Relaxed surfaces of CdLiP (F-43m)

Miller indices refer to the conventional cell with roughly a = 6.0 Å. A slab's termination, or an adsorbate's site, needn't be the most stable one. Unless it was free, the lattice is the bulk crystal's, which may come from another functional.

A (111) slab (4 Cd, 4 Li and 4 P atoms), relaxed in r2SCAN+rVV10 with the first 6 atoms held:
12
Lattice="4.2907 0 0 -2.1453 3.7158 0 0 0 26.6417" pbc="T T F"
Li 2.145 1.239 10.693
P 0 0 11.569
Cd 0 2.477 12.445
Li 0 0 14.197
P 0 2.477 15.072
Cd 2.145 1.239 15.948
Li 0 2.477 7.283
P 2.145 1.239 8.054
Cd 0 0 8.873
Li 0 2.477 17.599
P 2.145 1.239 18.696
Cd 0 0 19.201

A (110) slab (7 Cd, 7 Li and 7 P atoms), relaxed in r2SCAN+rVV10:
21
Lattice="4.2907 0 0 0 6.0679 0 0 0 27.2521" pbc="T T F"
P 2.145 1.58 7.088
Li 0 3.039 7.085
Cd 0 0.312 7.557
Cd 2.145 2.947 9.288
P 0 4.503 9.31
Li 2.145 5.995 9.366
P 2.145 1.486 11.485
Li 0 2.987 11.475
Cd 0 6.031 11.483
Cd 2.145 2.991 13.626
P 0 4.515 13.626
Li 2.145 6.03 13.626
P 2.145 1.486 15.767
Li 0 2.987 15.777
Cd 0 6.031 15.769
P 0 4.503 17.942
Li 2.145 5.995 17.886
Cd 2.145 2.947 17.965
Cd 0 0.312 19.695
P 2.145 1.58 20.164
Li 0 3.039 20.167

A (331) slab (10 Cd, 10 Li and 10 P atoms), relaxed in r2SCAN+rVV10 with the first 12 atoms held:
30
Lattice="4.2907 0 0 2.1453 9.3513 0 0 0 27.6048" pbc="T T F"
Li 4.291 3.937 11.366
P 2.145 2.461 11.714
Cd 4.291 0.984 12.062
Li 2.145 7.383 12.758
P 4.291 5.906 13.106
Cd 2.145 4.43 13.454
Li 2.145 1.477 14.15
P 0 0 14.498
Cd 4.291 7.875 14.846
Li 4.291 4.922 15.542
P 2.145 3.445 15.891
Cd 4.291 1.969 16.239
Li 4.292 3.094 7.137
P 2.146 1.572 7.441
Cd 4.291 0.452 8.149
Li 2.146 6.255 8.623
P 4.291 4.948 8.897
Cd 2.145 3.442 9.252
Li 2.146 0.496 9.976
P 2.145 8.36 10.314
Cd 4.291 6.863 10.608
Li 2.145 8.256 16.832
P 4.29 6.874 17.352
Cd 2.145 5.357 17.707
Li 2.145 2.569 18.318
P 4.29 1.003 18.741
Cd 4.29 9.039 18.65
Li 4.29 5.917 19.841
Cd 4.29 3.163 20.107
P 2.144 4.529 20.175

A (211) slab (20 Cd, 20 Li and 20 P atoms), relaxed in r2SCAN+rVV10 with the first 18 atoms held:
60
Lattice="8.5814 0 0 4.2907 10.51 0 0 0 26.7661" pbc="T T F"
Cd 4.291 3.503 12.144
Cd 8.581 3.503 12.144
P 4.291 6.131 12.144
P 8.581 6.131 12.144
Li 4.291 8.758 12.144
Li 8.581 8.758 12.144
Li 2.145 1.752 13.383
Li 6.436 1.752 13.383
Cd 6.436 7.007 13.383
Cd 10.727 7.007 13.383
P 6.436 9.634 13.383
P 10.727 9.634 13.383
Cd 0 0 14.622
Cd 4.291 0 14.622
P 4.291 2.627 14.622
P 8.581 2.627 14.622
Li 4.291 5.255 14.622
Li 8.581 5.255 14.622
P 8.581 2.844 6.761
Li 8.581 5.543 7
Cd 8.581 0.668 7.727
P 6.498 6.123 8.355
P 10.665 6.123 8.355
Cd 1.65 3.642 8.545
Cd 6.931 3.642 8.545
Li 6.516 8.582 8.511
Li 10.647 8.582 8.511
Cd 4.291 6.717 9.445
P 4.291 9.55 9.57
P 8.581 9.624 9.558
Li 4.291 1.623 9.715
Cd 8.581 6.953 9.668
Li 8.581 1.545 10.272
P 2.174 2.586 10.859
P 6.408 2.586 10.859
Li 6.436 5.353 10.87
Li 10.726 5.353 10.87
Cd 6.521 10.421 10.878
Cd 10.642 10.421 10.878
Li 6.317 8.707 15.829
Li 10.846 8.707 15.829
Cd 2.152 3.473 15.91
Cd 6.429 3.473 15.91
P 6.44 6.115 15.876
P 10.723 6.115 15.876
Cd 8.581 7.181 16.696
Li 4.291 1.937 17.128
P 8.581 9.65 17.117
Cd 4.291 6.86 17.226
P 4.291 9.57 17.178
Li 8.581 2.318 17.484
Cd 2.128 0.297 17.87
Cd 6.453 0.297 17.87
P 2.14 2.72 18.407
P 6.442 2.72 18.407
Li 2.187 5.306 18.539
Li 6.394 5.306 18.539
Cd 4.291 3.706 19.261
Li 4.291 8.476 19.51
P 4.291 6.158 19.668
